Relaxed point defects in Hg5In2Te8 (I-4m2)

Each is one defect in a periodic cell, named by the atoms that it adds and removes. Nearby atoms may have rearranged, and its site needn't be the most stable one. Unless it was free, the lattice is the bulk crystal's, which may come from another functional.

One interstitial Cu atom (CuHg20In8Te32), relaxed in r2SCAN+rVV10 with the lattice free:
61
Lattice="9.0876 9.0876 0 9.0876 -9.0876 0 -27.2628 0 -12.7654" pbc="T T T"
In -13.647 -0.018 -12.735
In -22.734 0.053 -12.735
Hg -13.647 4.561 -12.686
Te -20.257 0.012 -11.42
Te -16.124 0.023 -11.42
Te -11.169 0.023 -11.42
Te -7.037 0.012 -11.42
Te -11.382 -4.526 -11.15
Te -15.911 -4.526 -11.15
Te -15.932 4.561 -11.048
Te -11.362 4.561 -11.048
Hg -11.491 -6.969 -9.63
Hg -15.802 -2.084 -9.63
Hg -11.491 -2.084 -9.63
Hg -6.569 -2.004 -9.587
Hg -15.657 2.039 -9.587
Hg -11.637 2.039 -9.587
Hg -6.715 2.119 -9.63
Hg -11.637 7.084 -9.587
Te -9.08 -6.806 -8.068
Te -9.08 -2.247 -8.068
Te -9.126 2.282 -8.068
Te -9.126 6.84 -8.068
Te -13.647 -2.397 -7.848
Te -4.559 2.432 -7.848
Te -4.559 -2.45 -7.733
Te -13.647 2.484 -7.733
In -9.099 -4.526 -6.397
In -0.019 -4.526 -6.397
Hg -9.103 0.017 -6.387
In -4.559 0.013 -6.377
Hg -0.015 0.017 -6.387
In 4.528 0.021 -6.377
Cu -4.559 4.561 -6.387
Te -2.482 -4.526 -5.041
Te 2.451 4.561 -5.041
Te 2.399 -4.526 -4.926
Te -2.43 4.561 -4.926
Te -6.839 -0.006 -4.705
Te -2.28 -0.006 -4.705
Te 2.249 0.04 -4.706
Te 6.808 0.04 -4.706
Hg -2.037 -2.516 -3.187
Hg 2.006 2.551 -3.187
Hg 7.051 2.551 -3.187
Hg 2.006 6.571 -3.187
Hg 2.086 -6.682 -3.144
Hg 2.086 -2.371 -3.144
Hg 6.971 -2.371 -3.144
Hg -2.117 2.406 -3.144
Te 4.528 2.276 -1.726
Te 4.528 6.846 -1.726
Te 4.528 -6.791 -1.624
Te 4.528 -2.262 -1.624
Te -0.021 -2.049 -1.354
Te 9.077 -2.049 -1.354
Te -0.01 2.084 -1.354
Te 9.067 2.084 -1.354
Hg 4.528 4.561 -0.088
In 9.037 -4.527 -0.039
In 9.107 4.561 -0.039
